Relaxed structures from a DFT study of interstitial F in amorphous InGaZnO4 of low density (5.24 g/cm³)

They can include metastable forms and reference structures, such as a clean host or a free molecule. Learned potentials proposed many of the starting structures, and made any amorphous part.

A periodic cell (FGa24In24O96Zn24, charge -1), relaxed in r2SCAN:
169
Lattice="13.4749 0 0 0 13.4749 0 0 0 13.4749" pbc="T T T"
F 8.253 1.245 0.12
O 8.402 3.874 0.089
In 7.099 5.549 0.208
O 9.559 12.124 0.233
O 2.838 5.525 0.317
O 5.54 7.279 0.44
O 10.927 1.378 0.515
Zn 12.113 5.891 0.539
O 1.312 8.867 0.535
O 13.313 0.141 0.801
Zn 10.486 8.818 0.914
O 11.73 4.044 1.016
O 2.845 0.474 1.067
In 1.443 6.918 1.152
O 10.75 6.97 1.28
O 8.704 9.413 1.35
Zn 0.263 10.187 1.421
In 9.486 2.684 1.454
O 1.5 3.735 1.772
Ga 1.261 13.146 1.798
Zn 8.92 12.814 1.932
O 12.042 9.48 1.991
Zn 11.731 0.649 2.104
O 7.683 6.053 2.102
O 13.259 6.274 2.279
Zn 5.166 6.909 2.271
O 1.448 11.393 2.262
O 7.254 11.723 2.313
O 5.261 4.952 2.45
Zn 9.568 5.859 2.36
In 13.114 3.922 2.626
O 2.966 6.816 2.565
O 9.413 0.966 2.72
In 3.268 4.478 2.706
Ga 3.4 0.934 2.854
Ga 8.327 10.271 2.885
O 9.492 3.969 3.101
In 11.859 7.597 3.301
O 12.498 12.728 3.334
O 12.145 2.082 3.393
O 1.766 0.309 3.468
O 3.699 2.586 3.517
In 7.119 4.586 3.491
O 9.653 11.484 3.46
O 4.901 0.14 3.583
In 11.698 10.863 3.611
O 6.841 2.6 3.747
Ga 6.199 12.347 3.657
O 10.213 6.581 4.012
O 5.01 7.489 4.138
Zn 8.314 1.493 4.214
Ga 3.199 7.09 4.356
O 8.016 9.259 4.405
O 5.518 10.797 4.404
In 1.336 11.855 4.37
Zn 5.247 2.015 4.55
O 11.006 9.193 4.508
O 0.121 10.159 4.528
In 10.869 3.324 4.743
O 12.992 4.285 4.655
O 2.862 5.295 4.742
O 7.457 13.131 4.923
In 12.429 0.505 5.037
O 7.716 5.58 5.244
O 12.93 7.287 5.215
In 6.168 8.762 5.217
Zn 9.238 12.164 5.313
O 2.269 8.237 5.388
Ga 9.536 9.181 5.545
O 9.305 2.304 5.606
Ga 0.485 8.741 5.603
Ga 9.462 6.12 5.66
O 2.822 11.695 5.846
Ga 12.543 5.633 5.879
Ga 4.529 11.16 5.893
O 10.751 13.114 5.926
O 0.455 12.91 5.999
O 10.828 4.977 6.108
O 12.116 2.112 6.304
O 5.473 1.446 6.438
Zn 0.252 3.122 6.358
Ga 3.133 4.524 6.357
Ga 6.72 0.104 6.599
O 4.957 4.297 6.552
O 9.641 7.724 6.588
O 4.639 9.463 6.596
O 9.337 10.658 6.628
O 2.213 2.925 6.7
O 6.752 7.748 7.026
O 5.69 12.095 7
In 10.111 1.218 7.149
In 6.696 5.517 7.088
O 13.469 4.858 7.239
Zn 2.837 8.798 7.166
O 0.888 9.25 7.37
In 1.826 12.598 7.493
Ga 5.521 2.85 7.632
O 8.153 0.317 7.68
O 2.653 5.568 7.838
O 7.185 3.463 7.856
O 8.691 5.669 7.928
Zn 8.555 7.584 8.166
Zn 5.531 8.61 8.229
Zn 10.034 10.838 8.36
Ga 2.576 2.383 8.464
O 10.101 2.829 8.602
Ga 8.717 4.018 8.739
Ga 1.03 5.084 8.707
O 3.633 8.27 8.827
O 3.467 11.65 8.751
Ga 5.287 11.753 8.779
O 2.216 0.65 8.851
O 4.313 2.788 9.043
O 5.929 5.98 9.05
O 10.387 0.122 9.081
In 0.085 9.841 9.104
O 0.628 11.876 9.21
In 3.933 6.276 9.32
O 1.397 3.411 9.438
O 5.962 10.12 9.355
Ga 8.334 13.216 9.444
O 11.638 10.643 9.453
Zn 12.264 12.815 9.545
O 6.355 12.942 9.645
O 12.647 1.256 9.715
O 0.372 6.434 9.675
O 8.659 8.637 9.716
O 8.768 11.43 9.705
Ga 10.914 1.807 9.889
Ga 7.603 10.108 10.168
In 2.471 12.472 10.421
O 8.259 4.273 10.489
Zn 0.535 2.135 10.635
Zn 3.669 9.127 10.621
Zn 6.975 5.735 10.667
O 3.275 5.186 10.919
O 8.406 0.637 11.047
O 13.416 8.945 11.043
Zn 5.72 0.493 11.065
In 4.544 3.509 11.171
O 5.014 7.896 11.192
Ga 0.677 7.03 11.304
O 2.558 10.532 11.299
Zn 9.102 8.116 11.547
O 6.078 2.231 11.577
O 10.445 2.28 11.593
In 11.773 10.428 11.611
O 11.763 12.622 11.649
O 3.984 13.373 11.632
O 2.29 7.836 11.725
O 1.313 0.188 11.827
In 8.112 2.695 11.829
O 7.418 9.873 11.992
O 7.82 6.868 12.102
O 0.086 3.016 12.244
O 5.724 5.034 12.15
Ga 1.391 9.54 12.301
O 3.033 2.653 12.391
O 10.348 9.258 12.444
In 9.949 0.24 12.465
In 4.085 6.507 12.475
Zn 6.397 8.328 12.507
Ga 13.335 12.834 12.643
Ga 2.902 0.871 12.741
O 0.036 10.957 12.848
O 0.203 6.127 12.852
Zn 11.842 2.796 12.971
In 1.581 4.043 13.113
Zn 8.594 10.594 13.274

A periodic cell (FGa24In24O96Zn24, charge -1), relaxed in HSE06:
169
Lattice="13.4749 0 0 0 13.4749 0 0 0 13.4749" pbc="T T T"
F 8.238 1.234 0.105
O 8.413 3.854 0.074
In 7.136 5.547 0.176
O 9.535 12.138 0.214
O 2.801 5.548 0.263
O 5.543 7.247 0.428
O 10.924 1.388 0.525
Zn 12.101 5.912 0.535
O 1.372 8.865 0.519
O 13.323 0.096 0.82
Zn 10.498 8.824 0.907
O 11.773 4.061 1.008
O 2.844 0.45 1.085
In 1.424 6.913 1.129
O 10.735 6.976 1.292
O 8.718 9.426 1.352
Zn 0.293 10.158 1.405
In 9.456 2.659 1.456
O 1.512 3.755 1.809
Ga 1.27 13.11 1.819
Zn 8.901 12.806 1.923
O 12.064 9.477 1.99
Zn 11.761 0.662 2.107
O 7.681 5.985 2.079
Zn 5.108 6.901 2.248
O 13.255 6.295 2.277
O 1.435 11.368 2.309
O 7.245 11.708 2.327
Zn 9.569 5.828 2.363
O 5.214 4.964 2.532
In 13.107 3.935 2.623
O 2.927 6.783 2.561
O 9.377 0.962 2.708
In 3.247 4.465 2.794
Ga 3.399 0.914 2.865
Ga 8.333 10.269 2.888
O 9.538 3.939 3.086
In 11.841 7.589 3.288
O 12.165 2.084 3.4
O 12.481 12.724 3.361
O 1.776 0.28 3.479
O 3.687 2.562 3.536
In 7.078 4.599 3.501
O 9.658 11.481 3.453
O 4.915 0.141 3.569
In 11.701 10.853 3.595
O 6.84 2.621 3.747
Ga 6.201 12.342 3.669
O 10.208 6.571 4.004
O 4.969 7.551 4.101
Zn 8.312 1.51 4.212
Ga 3.176 7.113 4.339
O 7.995 9.269 4.406
O 5.503 10.814 4.427
In 1.323 11.853 4.406
Zn 5.257 1.995 4.539
O 10.969 9.186 4.451
O 12.988 4.299 4.638
O 0.083 10.189 4.597
In 10.879 3.313 4.735
O 2.864 5.322 4.776
O 7.454 13.133 4.932
In 12.421 0.495 5.053
O 7.712 5.565 5.243
O 12.902 7.299 5.209
In 6.143 8.775 5.202
Zn 9.251 12.164 5.303
O 2.241 8.242 5.378
Ga 9.53 9.173 5.524
O 9.322 2.299 5.599
Ga 9.458 6.111 5.643
Ga 0.462 8.74 5.616
Ga 12.528 5.64 5.861
Ga 4.519 11.17 5.917
O 2.816 11.712 5.869
O 10.745 13.13 5.941
O 0.469 12.942 6.013
O 10.824 4.97 6.086
O 12.124 2.115 6.29
Zn 0.252 3.141 6.342
O 5.494 1.465 6.441
Ga 3.13 4.549 6.386
Ga 6.723 0.11 6.605
O 4.95 4.332 6.59
O 9.639 7.717 6.562
O 4.624 9.467 6.591
O 9.371 10.649 6.606
O 2.219 2.948 6.712
O 6.744 7.753 6.99
O 5.679 12.115 7.013
In 10.104 1.227 7.149
In 6.707 5.529 7.089
O -0.001 4.881 7.211
Zn 2.827 8.772 7.164
O 0.87 9.197 7.394
In 1.837 12.635 7.504
Ga 5.521 2.867 7.634
O 8.147 0.329 7.692
O 7.178 3.487 7.862
O 2.64 5.596 7.854
O 8.695 5.671 7.926
Zn 8.566 7.589 8.144
Zn 5.536 8.614 8.213
Zn 10.045 10.857 8.346
Ga 2.581 2.398 8.47
O 10.091 2.823 8.603
Ga 8.72 4.024 8.733
Ga 1.008 5.112 8.691
O 3.651 8.241 8.813
O 3.483 11.686 8.765
Ga 5.302 11.761 8.793
O 2.224 0.668 8.857
O 4.316 2.796 9.045
O 5.952 6.02 9.041
O 10.4 0.125 9.066
In 0.078 9.87 9.088
O 0.641 11.886 9.195
In 3.959 6.257 9.31
O 5.983 10.123 9.332
O 1.396 3.443 9.415
Ga 8.338 13.216 9.447
O 11.648 10.659 9.451
Zn 12.277 12.834 9.558
O 12.633 1.276 9.737
O 0.287 6.39 9.698
O 8.664 8.637 9.701
O 8.768 11.43 9.682
O 6.373 12.93 9.675
Ga 10.893 1.8 9.89
Ga 7.614 10.107 10.156
In 2.48 12.464 10.431
O 8.269 4.263 10.484
Zn 0.478 2.245 10.608
Zn 3.644 9.094 10.607
Zn 6.984 5.725 10.662
O 3.333 5.163 10.9
O 8.46 0.651 11.035
O 13.414 8.967 11.011
Zn 5.724 0.466 11.104
In 4.564 3.487 11.189
O 5.001 7.888 11.207
Ga 0.64 7.039 11.291
O 2.559 10.524 11.287
Zn 9.115 8.121 11.527
O 6.101 2.218 11.556
O 10.463 2.283 11.599
In 11.785 10.422 11.598
O 2.267 7.826 11.672
O 11.777 12.61 11.663
O 3.993 13.348 11.653
In 8.124 2.689 11.818
O 1.341 0.123 11.866
O 7.428 9.862 11.976
O 7.833 6.869 12.095
O 5.744 5.016 12.154
O 0.119 3.014 12.283
Ga 1.397 9.526 12.28
O 3.07 2.623 12.426
O 10.367 9.26 12.432
In 9.968 0.247 12.476
In 4.096 6.484 12.459
Zn 6.394 8.319 12.498
Ga 13.348 12.802 12.659
Ga 2.908 0.836 12.758
O 0.032 10.927 12.848
O 0.161 6.201 12.853
Zn 11.842 2.814 12.977
In 1.626 3.987 13.166
Zn 8.584 10.593 13.275
